Relaxed structures from a DFT study of interstitial H in amorphous In-Ga-Zn oxide (In:Ga:Zn = 2:2:1)

They can include metastable forms and reference structures, such as a clean host or a free molecule. Learned potentials proposed many of the starting structures, and made any amorphous part.

A periodic cell (Ga28HIn28O98Zn14, charge +1), relaxed in r2SCAN:
169
Lattice="12.855 0 0 0 12.855 0 0 0 12.855" pbc="T T T"
Ga 10.006 2.867 0
O 1.98 12.485 0.001
O 5.509 3.73 0.114
Ga 12.404 6.64 0.09
Zn 7.844 9.654 0.298
O 1.137 7.437 0.373
O 10.793 7.545 0.351
O 9.664 4.664 0.498
O 8.403 2.227 0.641
Ga 0.404 3.694 0.817
In 7.488 4.569 0.793
O 8.149 11.619 0.757
O 11.622 2.687 0.977
O 3.646 1.134 1.068
O 3.281 9.08 1.08
O 5.801 9.949 1.089
O 1.023 10.318 1.359
O 10.986 10.752 1.386
In 6.093 11.926 1.389
Ga 1.829 0.825 1.454
In 5.352 2.211 1.53
O 12.814 0.274 1.56
O 12.667 5.304 1.61
O 3.416 5.067 1.777
Ga 1.394 8.57 1.843
O 1.497 2.693 1.947
O 8.456 8.945 2.005
Zn 10.758 4.948 2.07
Ga 12.636 11.343 2.128
O 7.54 6.143 2.152
In 10.581 8.464 2.232
Ga 11.535 1.342 2.36
O 9.872 0.566 2.534
O 6.559 0.767 2.509
Ga 4.413 9.639 2.479
O 6.904 3.518 2.607
In 9.261 11.362 2.616
Ga 7.13 7.858 2.728
In 8.358 1.973 2.856
Ga 2.842 3.638 2.897
O 5.306 8.053 2.926
Zn 4.109 6.495 2.988
O 12.587 8.581 2.971
O 4.75 11.479 3.087
Zn 0.928 5.884 3.188
O 10.398 6.543 3.25
O 2.143 7.413 3.213
O 2.243 0.233 3.262
O 9.717 3.667 3.311
O 4.298 2.643 3.37
H 2.811 0.988 3.519
In 8.56 5.466 3.892
O 10.105 9.83 3.863
O 3.007 9.878 3.882
O 12.392 11.725 3.895
O 7.685 11.49 3.959
O 11.941 1.84 4.068
O 2.268 4.759 4.241
Ga 3.139 11.69 4.307
In 6.042 12.846 4.418
In 5.886 3.613 4.487
O 5.082 5.66 4.543
O 7.732 7.467 4.522
O 12.58 5.117 4.563
O 7.299 1.763 4.849
Ga 2.134 8.51 4.767
In 11.996 9.9 4.813
Ga 11.332 6.408 4.933
In 0.468 0.531 5.019
O 1.692 2.286 5.049
In 10.918 3.335 5.107
Zn 9.207 8.555 5.114
O 4.173 0.043 5.416
O 7.389 4.772 5.524
Ga 1.042 3.976 5.617
O 10.041 5.27 5.612
O 1.766 11.822 5.577
O 11.109 8.031 5.686
Ga 8.155 11.357 5.742
O 3.369 7.615 5.774
O 0.787 9.074 5.891
Zn 3.303 1.826 6.019
In 3.603 5.464 5.98
O 9.414 12.738 5.984
O 4.854 3.032 6.236
In 6.496 6.704 6.187
Ga 8.37 1.416 6.311
O 6.575 12.067 6.376
O 9.426 2.906 6.529
O 8.556 9.757 6.46
O 12.386 3.397 6.643
O 11.323 10.475 6.826
Ga 8.724 4.734 6.968
O 1.994 4.822 6.979
Zn 4.793 11.697 6.983
O 12.754 0.187 7.117
O 5.745 8.405 7.237
O 8.289 6.616 7.348
Ga 3.888 8.527 7.288
Ga 12.28 8.381 7.359
In 1.263 11.124 7.423
O 5.103 5.451 7.539
O 12.733 6.615 7.504
O 3.485 10.314 7.519
In 10.778 12.544 7.594
O 2.252 1.819 7.7
Ga 5.731 3.689 7.742
Ga 9.788 9.756 7.816
Zn 11.881 4.93 7.941
O 8.101 1.091 8.075
O 7.506 3.909 8.242
In 0.202 2.084 8.277
Zn 1.565 6.244 8.337
O 10.624 8.234 8.413
O 10.01 4.964 8.53
O 3.129 7.456 8.54
O 0.426 9.536 8.521
O 10.821 1.507 8.722
Ga 9.487 6.802 8.72
O 4.837 12.424 8.848
Ga 6.426 8.537 8.989
O 9.861 11.226 8.976
In 3.54 1.275 9.088
O 5.345 2.4 9.063
In 9.076 2.719 9.12
O 8.106 9.224 9.133
O 0.143 4.002 9.213
O 2.054 11.973 9.233
In 6.631 0.492 9.299
O 6.38 6.825 9.626
In 4.37 6.323 9.712
In 3.659 10.724 9.794
O 5.088 9.276 10.058
Ga 8.569 10.639 10.175
O 1.769 6.094 10.31
O 0.201 1.558 10.365
Ga 0.311 9.665 10.352
O 7.543 1.927 10.645
O 4.328 4.473 10.621
O 9.448 6.885 10.626
Zn 11.207 1.41 10.65
O 7.468 11.959 10.678
Ga 0.662 4.707 10.776
In 6.146 3.488 10.894
O 3.168 1.128 11.037
O 10.158 3.137 11.02
O 2.061 9.529 11.023
In 1.232 12.824 10.968
O 12.206 8.302 11.059
O 12.557 11.294 11.059
Zn 7.426 6.761 11.231
Zn 10.048 5.119 11.35
Zn 2.101 7.605 11.498
Ga 10.457 8.225 11.461
O 7.606 4.88 11.567
O 9.572 9.887 11.624
O 12.019 5.336 11.722
O 4.001 7.005 11.835
O 4.114 11.18 11.878
O 10.165 0.441 11.96
In 8.008 0.512 12.228
O 6.966 8.319 12.155
In 4.955 8.918 12.246
Ga 3.98 0.163 12.349
O 1.57 4.053 12.293
In 10.918 11.421 12.284
In 3.616 4.936 12.553
O 5.855 0.546 12.717
Zn 2.378 10.515 12.813

A periodic cell (Ga28HIn28O98Zn14, charge +1), relaxed in HSE06:
169
Lattice="12.855 0 0 0 12.855 0 0 0 12.855" pbc="T T T"
Ga 10.002 2.862 0.001
O 5.5 3.709 0.13
Ga 12.397 6.629 0.11
O 10.802 7.557 0.344
Zn 7.818 9.642 0.326
O 1.111 7.456 0.38
O 9.656 4.651 0.499
O 8.414 2.205 0.646
Ga 0.409 3.69 0.816
In 7.482 4.555 0.81
O 8.146 11.615 0.774
O 11.624 2.688 0.977
O 3.658 1.105 1.073
O 3.282 9.09 1.073
O 5.789 9.966 1.071
O 1.047 10.342 1.403
O 10.992 10.784 1.376
In 6.101 11.927 1.401
Ga 1.84 0.818 1.458
In 5.349 2.193 1.536
O 12.824 0.287 1.586
O 12.664 5.295 1.609
O 3.411 5.085 1.762
Ga 1.377 8.582 1.846
O 1.52 2.696 1.927
O 8.448 8.896 2.004
Zn 10.751 4.929 2.076
Ga 12.632 11.355 2.136
O 7.532 6.107 2.179
In 10.567 8.451 2.229
Ga 11.541 1.352 2.371
O 6.553 0.765 2.513
Ga 4.416 9.643 2.47
O 9.879 0.58 2.552
O 6.907 3.497 2.609
In 9.28 11.385 2.611
Ga 7.129 7.824 2.744
In 8.354 1.967 2.861
Ga 2.854 3.654 2.877
O 5.31 8.055 2.906
Zn 4.109 6.502 2.987
O 12.561 8.59 2.95
O 4.765 11.472 3.085
Zn 0.927 5.885 3.195
O 10.389 6.534 3.247
O 2.124 7.432 3.216
O 2.238 0.226 3.267
O 9.718 3.658 3.323
O 4.308 2.67 3.352
H 2.74 1.004 3.567
O 10.101 9.829 3.836
In 8.565 5.451 3.906
O 3.025 9.887 3.891
O 12.391 11.718 3.907
O 7.714 11.509 3.952
O 11.946 1.841 4.081
O 2.26 4.747 4.226
Ga 3.145 11.697 4.306
In 6.052 12.837 4.417
In 5.884 3.615 4.486
O 5.066 5.644 4.538
O 7.729 7.447 4.534
O 12.581 5.123 4.571
O 7.311 1.747 4.84
Ga 2.137 8.527 4.765
In 11.982 9.893 4.801
Ga 11.323 6.401 4.926
In 0.46 0.521 5.03
O 1.696 2.264 5.062
In 10.923 3.328 5.116
Zn 9.201 8.562 5.099
O 4.184 0.034 5.406
O 7.391 4.765 5.522
Ga 1.052 3.965 5.606
O 10.045 5.258 5.608
O 1.775 11.831 5.588
O 11.106 8.025 5.67
Ga 8.159 11.36 5.737
O 3.362 7.629 5.777
O 0.773 9.075 5.866
Zn 3.314 1.821 6.032
In 3.605 5.494 5.979
O 9.409 12.736 6.015
O 4.899 2.99 6.237
In 6.515 6.687 6.213
Ga 8.368 1.415 6.311
O 8.558 9.761 6.446
O 6.573 12.05 6.351
O 9.428 2.899 6.516
O 12.401 3.391 6.639
O 11.312 10.469 6.807
Ga 8.738 4.723 6.971
O 2.006 4.824 6.954
Zn 4.798 11.711 6.989
O 12.749 0.193 7.12
O 5.753 8.39 7.24
Ga 12.279 8.39 7.345
Ga 3.903 8.526 7.29
O 8.295 6.595 7.359
In 1.285 11.13 7.424
O 5.124 5.44 7.502
O 12.736 6.63 7.515
O 3.5 10.309 7.529
In 10.788 12.534 7.592
O 2.264 1.811 7.722
Ga 5.753 3.687 7.733
Ga 9.785 9.756 7.8
Zn 11.903 4.928 7.939
O 8.046 1.119 8.067
O 7.525 3.908 8.243
In 0.211 2.084 8.274
Zn 1.572 6.244 8.33
O 10.616 8.235 8.391
O 10.03 4.966 8.52
O 3.157 7.426 8.52
O 0.418 9.56 8.5
O 10.789 1.496 8.715
Ga 9.509 6.791 8.712
O 4.835 12.457 8.851
Ga 6.417 8.546 8.995
O 9.863 11.222 8.957
In 3.563 1.316 9.105
O 5.348 2.437 9.085
In 9.058 2.699 9.124
O 8.088 9.244 9.127
O 0.161 3.995 9.217
O 2.05 11.951 9.239
In 6.627 0.5 9.322
O 6.359 6.837 9.63
In 4.364 6.343 9.747
In 3.66 10.737 9.797
O 5.072 9.282 10.057
Ga 8.579 10.644 10.166
O 0.187 1.525 10.333
O 1.768 6.104 10.308
Ga 0.309 9.683 10.333
Zn 11.193 1.401 10.636
O 4.34 4.498 10.647
O 9.454 6.883 10.62
O 7.527 1.929 10.659
O 7.492 11.973 10.669
Ga 0.667 4.721 10.774
In 6.142 3.494 10.92
O 3.169 1.119 11.034
O 10.141 3.13 11.021
O 12.198 8.326 11.03
O 2.048 9.535 11.018
In 1.237 12.822 10.955
O 12.559 11.301 11.063
Zn 7.427 6.769 11.222
Zn 10.06 5.116 11.356
Zn 2.081 7.616 11.507
Ga 10.463 8.226 11.452
O 7.57 4.891 11.602
O 9.581 9.89 11.608
O 12.026 5.347 11.72
O 3.985 7.016 11.844
O 4.098 11.186 11.865
O 10.158 0.421 11.95
O 6.947 8.328 12.145
In 8.01 0.503 12.234
In 4.947 8.924 12.243
Ga 3.981 0.157 12.347
O 1.567 4.068 12.294
In 10.92 11.413 12.272
In 3.616 4.943 12.558
O 5.86 0.521 12.722
Zn 2.364 10.52 12.811
O 1.964 12.498 12.844

A periodic cell (Ga28HIn28O98Zn14, charge +1), relaxed in r2SCAN:
169
Lattice="12.855 0 0 0 12.855 0 0 0 12.855" pbc="T T T"
Ga 9.995 2.889 0.008
O 2.008 12.524 0.024
O 5.489 3.722 0.105
Ga 12.423 6.631 0.115
O 10.814 7.543 0.348
Zn 7.855 9.628 0.287
O 1.163 7.421 0.365
O 9.648 4.68 0.495
O 8.403 2.218 0.631
O 8.141 11.604 0.744
Ga 0.405 3.679 0.814
In 7.472 4.581 0.773
O 11.607 2.71 0.988
O 5.819 9.912 1.036
O 3.65 1.184 1.084
O 3.283 9.075 1.059
O 0.999 10.299 1.32
In 6.061 11.906 1.284
O 11.011 10.733 1.407
O 12.769 0.275 1.489
In 5.383 2.186 1.521
Ga 1.868 0.79 1.583
O 12.686 5.297 1.622
O 3.456 5.086 1.755
Ga 1.415 8.564 1.831
O 1.496 2.701 1.963
O 8.478 8.922 1.987
Zn 10.771 4.934 2.058
Ga 12.684 11.378 2.143
O 7.526 6.122 2.167
In 10.611 8.469 2.22
Ga 11.551 1.34 2.361
Ga 4.422 9.639 2.447
O 6.593 0.723 2.458
O 9.889 0.567 2.57
O 6.884 3.487 2.565
In 9.281 11.355 2.597
Ga 7.145 7.857 2.717
In 8.366 1.963 2.84
Ga 2.863 3.664 2.811
O 5.325 8.067 2.915
Zn 4.123 6.526 2.98
O 12.621 8.533 2.972
O 4.746 11.478 2.967
Zn 0.945 5.883 3.204
O 10.428 6.537 3.241
O 2.178 7.397 3.214
O 2.022 0.103 3.276
O 9.718 3.663 3.306
O 4.296 2.668 3.425
In 8.608 5.498 3.889
O 10.116 9.809 3.852
O 3.027 9.883 3.857
O 12.339 11.71 3.905
O 12.04 1.878 4.046
O 7.72 11.418 3.954
O 2.262 4.662 4.24
Ga 3.079 11.738 4.172
In 6.101 12.753 4.338
In 5.962 3.674 4.458
O 5.093 5.683 4.528
O 7.742 7.473 4.514
O 12.61 5.128 4.579
O 7.306 1.737 4.814
Ga 2.16 8.526 4.76
In 12.009 9.871 4.795
Ga 11.355 6.408 4.935
In 0.546 0.487 4.952
In 10.93 3.317 5.094
Zn 9.223 8.553 5.104
Zn 3.603 1.838 5.184
O 4.234 12.845 5.292
O 1.751 2.229 5.455
O 7.422 4.799 5.505
O 10.066 5.263 5.611
O 1.841 11.825 5.627
Ga 1.034 4.001 5.665
O 11.108 8.024 5.682
Ga 8.165 11.326 5.747
O 3.38 7.611 5.777
O 0.803 9.08 5.879
In 3.615 5.443 5.96
O 9.415 12.711 5.985
O 4.855 3.071 6.154
In 6.505 6.721 6.184
Ga 8.371 1.398 6.286
O 6.573 12.031 6.342
O 9.427 2.89 6.504
O 8.549 9.726 6.464
O 12.355 3.437 6.66
O 11.326 10.405 6.84
Zn 4.779 11.666 6.911
H 2.067 2.074 6.974
Ga 8.734 4.726 6.957
O 1.985 4.895 6.98
O 12.749 0.202 7.118
O 5.749 8.41 7.241
O 8.294 6.613 7.337
Ga 3.889 8.526 7.289
Ga 12.259 8.438 7.362
In 1.278 11.135 7.433
O 5.101 5.436 7.528
O 12.73 6.67 7.509
O 3.492 10.309 7.542
In 10.799 12.491 7.57
Ga 5.712 3.659 7.705
Ga 9.75 9.725 7.842
Zn 11.867 5.006 7.931
O 8.069 1.098 8.045
O 2.062 2.067 7.978
O 7.487 3.898 8.205
Zn 1.561 6.308 8.338
In 12.826 2.114 8.36
O 10.615 8.222 8.436
O 9.988 4.952 8.526
O 0.445 9.562 8.534
O 3.142 7.479 8.566
O 10.752 1.457 8.748
Ga 9.474 6.79 8.723
O 4.841 12.399 8.786
In 3.525 1.192 9.017
O 5.307 2.363 9.005
Ga 6.428 8.549 8.994
O 9.858 11.22 8.968
In 9.032 2.715 9.12
O 8.111 9.23 9.143
O 2.093 12.064 9.22
In 6.622 0.468 9.273
O 0.011 4.033 9.255
O 6.39 6.829 9.606
In 4.391 6.294 9.673
In 3.663 10.734 9.802
O 5.11 9.298 10.074
Ga 8.584 10.645 10.193
O 1.758 6.09 10.302
O 0.12 1.573 10.437
Ga 0.327 9.68 10.364
O 7.518 1.912 10.621
O 4.321 4.454 10.591
O 9.461 6.867 10.63
Zn 11.136 1.36 10.696
O 7.455 11.951 10.668
Ga 0.648 4.712 10.779
In 6.112 3.45 10.886
In 1.233 0.023 10.994
O 3.164 1.173 10.992
O 10.126 3.122 11.022
O 2.084 9.545 11.015
O 12.224 8.314 11.058
O 12.585 11.315 11.059
Zn 7.436 6.726 11.211
Zn 10.075 5.106 11.336
O 7.582 4.846 11.544
Zn 2.107 7.608 11.478
Ga 10.475 8.212 11.455
O 9.594 9.879 11.623
O 12.021 5.327 11.755
O 4.005 6.984 11.805
O 4.117 11.233 11.873
O 10.13 0.376 11.975
O 6.989 8.275 12.147
In 8.001 0.503 12.219
In 4.974 8.875 12.226
Ga 3.934 0.221 12.343
O 1.571 4.055 12.292
In 10.962 11.393 12.311
In 3.61 4.929 12.521
O 5.84 0.582 12.681
Zn 2.399 10.546 12.818

A periodic cell (Ga28HIn28O98Zn14, charge +1), relaxed in HSE06:
169
Lattice="12.855 0 0 0 12.855 0 0 0 12.855" pbc="T T T"
Ga 9.99 2.883 0.011
O 1.992 12.542 0.018
O 5.479 3.702 0.123
Ga 12.415 6.618 0.136
O 10.823 7.555 0.338
Zn 7.827 9.616 0.313
O 1.139 7.435 0.366
O 9.64 4.667 0.497
O 8.414 2.195 0.638
Ga 0.41 3.675 0.814
In 7.466 4.566 0.79
O 8.136 11.6 0.76
O 11.607 2.71 0.989
O 3.281 9.082 1.049
O 5.8 9.93 1.006
O 3.661 1.155 1.098
O 1.015 10.316 1.347
In 6.065 11.909 1.295
O 11.012 10.76 1.394
O 12.778 0.287 1.519
In 5.378 2.171 1.531
Ga 1.872 0.785 1.592
O 12.682 5.286 1.622
O 3.448 5.09 1.749
Ga 1.399 8.573 1.828
O 1.513 2.703 1.949
O 8.468 8.874 1.986
Zn 10.765 4.913 2.064
Ga 12.678 11.384 2.145
O 7.521 6.085 2.193
In 10.596 8.457 2.215
Ga 11.555 1.349 2.375
Ga 4.423 9.639 2.433
O 6.588 0.722 2.464
O 9.895 0.579 2.585
O 6.883 3.467 2.569
In 9.296 11.376 2.591
Ga 7.143 7.821 2.732
In 8.362 1.955 2.848
Ga 2.866 3.67 2.81
O 5.327 8.064 2.883
O 12.596 8.538 2.947
Zn 4.118 6.529 2.979
O 4.766 11.464 2.968
Zn 0.944 5.883 3.211
O 10.419 6.527 3.237
O 2.161 7.413 3.213
O 2.031 0.103 3.286
O 9.72 3.652 3.318
O 4.299 2.682 3.42
O 10.114 9.81 3.824
In 8.615 5.484 3.903
O 3.041 9.889 3.858
O 12.354 11.699 3.912
O 7.748 11.437 3.95
O 12.045 1.873 4.062
O 2.257 4.66 4.235
Ga 3.088 11.737 4.174
In 6.114 12.745 4.337
In 5.959 3.683 4.456
O 5.077 5.673 4.529
O 7.737 7.455 4.525
O 12.613 5.136 4.59
O 7.326 1.718 4.806
Ga 2.161 8.541 4.755
In 11.998 9.863 4.78
Ga 11.346 6.402 4.927
In 0.56 0.48 4.952
In 10.937 3.311 5.103
Zn 9.217 8.562 5.086
Zn 3.619 1.839 5.183
O 4.247 12.84 5.276
O 1.762 2.221 5.464
O 7.424 4.794 5.503
O 10.069 5.251 5.605
O 1.853 11.829 5.639
Ga 1.049 3.994 5.664
O 11.101 8.018 5.663
Ga 8.169 11.33 5.745
O 3.373 7.632 5.78
O 0.785 9.073 5.848
In 3.616 5.481 5.965
O 9.413 12.707 6.016
O 4.909 3.03 6.152
In 6.524 6.706 6.211
Ga 8.375 1.396 6.287
O 6.574 12.019 6.323
O 9.433 2.884 6.492
O 8.548 9.728 6.45
O 12.369 3.433 6.657
O 11.313 10.39 6.821
Zn 4.781 11.689 6.918
H 2.063 2.057 6.98
Ga 8.748 4.714 6.959
O 1.999 4.901 6.968
O 12.746 0.195 7.12
O 5.756 8.396 7.247
O 8.299 6.591 7.35
Ga 3.903 8.534 7.292
Ga 12.257 8.456 7.344
In 1.294 11.167 7.446
O 5.12 5.426 7.501
O 12.731 6.692 7.524
O 3.509 10.312 7.56
In 10.81 12.476 7.564
Ga 5.734 3.658 7.697
Ga 9.742 9.722 7.827
Zn 11.891 5.005 7.93
O 8.027 1.122 8.04
O 2.05 2.028 7.979
O 7.507 3.895 8.205
Zn 1.567 6.318 8.332
In 12.817 2.112 8.361
O 10.605 8.222 8.415
O 10.009 4.952 8.515
O 3.17 7.455 8.549
O 0.439 9.598 8.511
O 10.736 1.452 8.735
Ga 9.498 6.778 8.715
O 4.835 12.442 8.787
O 9.861 11.215 8.949
In 3.537 1.238 9.039
O 5.306 2.399 9.024
Ga 6.418 8.557 9.003
In 9.019 2.698 9.124
O 8.092 9.253 9.135
O 2.096 12.06 9.234
In 6.615 0.482 9.289
O 0.023 4.023 9.261
O 6.369 6.841 9.614
In 4.385 6.302 9.7
In 3.666 10.751 9.807
O 5.099 9.31 10.08
Ga 8.593 10.654 10.182
O 1.756 6.099 10.299
Ga 0.325 9.701 10.343
O 0.102 1.542 10.415
O 7.502 1.916 10.632
O 4.331 4.473 10.619
O 9.466 6.864 10.622
Zn 11.118 1.348 10.683
O 7.475 11.969 10.654
Ga 0.651 4.726 10.776
In 6.106 3.453 10.913
In 1.237 0.027 10.99
O 3.161 1.184 10.998
O 10.109 3.113 11.025
O 12.212 8.342 11.023
O 2.073 9.55 11.004
O 12.587 11.323 11.066
Zn 7.44 6.729 11.201
Zn 10.085 5.103 11.343
Ga 10.479 8.214 11.444
Zn 2.091 7.619 11.484
O 7.547 4.852 11.58
O 9.598 9.881 11.606
O 12.025 5.341 11.75
O 3.991 6.987 11.813
O 4.093 11.254 11.857
O 10.117 0.349 11.96
O 6.974 8.271 12.147
In 7.998 0.495 12.223
In 4.971 8.864 12.222
Ga 3.928 0.224 12.345
O 1.566 4.071 12.293
In 10.959 11.381 12.297
In 3.608 4.932 12.53
O 5.842 0.564 12.689
Zn 2.389 10.553 12.812

A periodic cell (Ga28HIn28O98Zn14, charge +1), relaxed in r2SCAN:
169
Lattice="12.855 0 0 0 12.855 0 0 0 12.855" pbc="T T T"
O 2.036 12.464 0.043
O 5.506 3.721 0.141
O 10.761 7.597 0.325
Zn 7.862 9.684 0.328
O 1.162 7.413 0.377
O 9.667 4.684 0.485
O 8.431 2.222 0.653
Ga 0.443 3.684 0.847
In 7.49 4.58 0.798
O 8.171 11.645 0.79
O 11.637 2.665 0.867
O 3.669 1.114 1.129
O 3.287 9.07 1.098
O 5.829 9.943 1.104
O 0.951 10.246 1.307
O 12.745 0.198 1.406
In 6.105 11.931 1.401
O 11.001 10.743 1.462
Ga 1.89 0.736 1.59
In 5.362 2.21 1.563
O 12.728 5.199 1.71
O 3.39 5.029 1.811
Ga 1.397 8.538 1.868
O 1.468 2.63 2.033
Zn 10.82 5.037 1.993
O 8.476 8.964 2.023
Ga 11.491 1.284 2.143
O 7.571 6.165 2.137
In 10.617 8.491 2.233
Ga 12.718 11.352 2.204
O 6.588 0.777 2.519
Ga 4.424 9.625 2.495
O 9.895 0.585 2.649
O 6.943 3.549 2.621
Ga 7.147 7.871 2.73
In 9.28 11.351 2.669
In 8.367 1.997 2.875
Ga 2.845 3.579 2.95
O 5.32 8.034 2.92
Zn 4.107 6.481 3.007
O 12.608 8.582 3.03
O 4.753 11.485 3.059
Zn 0.967 5.833 3.187
O 10.422 6.561 3.239
O 2.155 7.389 3.24
O 1.909 12.735 3.21
O 9.769 3.669 3.308
O 4.356 2.674 3.401
H 0.138 2.417 3.612
O 12.136 1.976 3.809
In 8.584 5.47 3.868
O 10.105 9.798 3.904
O 3.047 9.853 3.897
O 12.257 11.744 3.939
O 7.677 11.489 3.974
Ga 3.104 11.721 4.206
O 2.29 4.722 4.296
In 6.026 0.002 4.418
In 5.905 3.635 4.505
O 7.742 7.466 4.521
O 12.595 5.112 4.621
O 5.094 5.684 4.574
Ga 2.154 8.508 4.791
O 7.286 1.776 4.862
Ga 11.35 6.43 4.915
In 11.997 9.882 4.853
In 0.588 0.384 4.979
O 1.612 2.277 5.027
In 10.938 3.413 5.094
Zn 9.205 8.546 5.147
O 4.146 0.046 5.379
O 7.41 4.785 5.51
O 10.039 5.309 5.602
O 1.827 11.702 5.634
Ga 1.056 3.991 5.686
O 11.116 8.017 5.735
O 3.362 7.596 5.824
Ga 8.126 11.356 5.764
Zn 3.293 1.809 5.932
O 0.79 9.037 5.926
In 3.619 5.443 6.014
O 9.4 12.735 5.981
O 4.816 3.069 6.236
In 6.499 6.713 6.175
Ga 8.378 1.425 6.306
O 6.539 12.064 6.378
O 9.451 2.908 6.482
O 8.561 9.765 6.484
O 12.372 3.38 6.647
O 11.344 10.472 6.859
Ga 8.73 4.741 6.953
O 2.011 4.817 7.039
Zn 4.731 11.707 6.954
O 12.757 0.188 7.063
O 8.293 6.624 7.34
O 5.757 8.398 7.255
Ga 3.899 8.507 7.33
Ga 12.284 8.345 7.392
In 1.278 11.059 7.469
O 5.119 5.449 7.573
O 12.742 6.59 7.587
O 3.493 10.288 7.576
In 10.791 12.548 7.569
O 2.264 1.798 7.654
Ga 5.728 3.677 7.746
Ga 9.799 9.766 7.837
Zn 11.891 4.905 7.993
O 8.097 1.105 8.068
O 7.516 3.893 8.204
In 0.212 2.043 8.262
Zn 1.588 6.246 8.398
O 10.007 4.962 8.525
O 10.624 8.238 8.452
O 3.156 7.44 8.601
O 0.419 9.487 8.579
O 10.82 1.507 8.711
Ga 9.481 6.8 8.715
O 4.822 12.434 8.831
Ga 6.455 8.551 8.999
O 9.865 11.259 8.967
In 3.517 1.275 9.086
O 5.337 2.398 9.07
In 9.073 2.722 9.122
O 0.165 3.957 9.239
O 8.129 9.252 9.159
In 6.618 0.502 9.284
O 2.041 11.945 9.272
O 6.431 6.834 9.629
In 4.439 6.296 9.715
In 3.689 10.738 9.814
O 5.113 9.275 10.071
Ga 8.58 10.696 10.174
O 0.199 1.489 10.337
O 1.757 6.094 10.377
Ga 0.34 9.632 10.405
Zn 11.204 1.395 10.64
O 7.546 1.93 10.646
O 4.322 4.46 10.642
O 9.438 6.885 10.623
O 7.448 11.982 10.679
Ga 0.684 4.667 10.805
In 6.129 3.46 10.924
O 3.181 1.108 11.045
O 10.165 3.156 10.992
In 1.243 12.801 11.026
O 12.157 8.271 11.112
O 2.08 9.496 11.059
O 12.577 11.246 11.116
Zn 10.089 5.138 11.345
Zn 7.422 6.752 11.263
Zn 2.233 7.591 11.538
Ga 10.339 8.284 11.455
O 7.58 4.871 11.576
O 9.585 9.969 11.628
O 12.043 5.369 11.719
O 4.091 6.982 11.865
O 4.143 11.168 11.894
O 10.174 0.441 11.973
O 7.026 8.352 12.142
In 8.01 0.514 12.235
O 1.597 3.984 12.303
In 5.005 8.937 12.251
Ga 3.977 0.159 12.384
In 10.976 11.453 12.382
In 3.62 4.913 12.585
Ga 12.415 6.933 12.59
O 5.86 0.552 12.732
Ga 9.996 2.897 12.821
Zn 2.394 10.5 12.852
